Relaxed crystal structures

CsErZnSe3 (Cmcm), relaxed in r2SCAN:
{"group": "Cmcm", "cell": {"a": 4.124, "b": 16.074, "c": 10.878}, "sites": [["Cs", "4c", 0, 0.2578, 0.25], ["Er", "4a", 0, 0, 0], ["Zn", "4c", 0, 0.539, 0.25], ["Se", "4c", 0, 0.9461, 0.25], ["Se", "8f", 0, 0.3844, 0.5578]]}
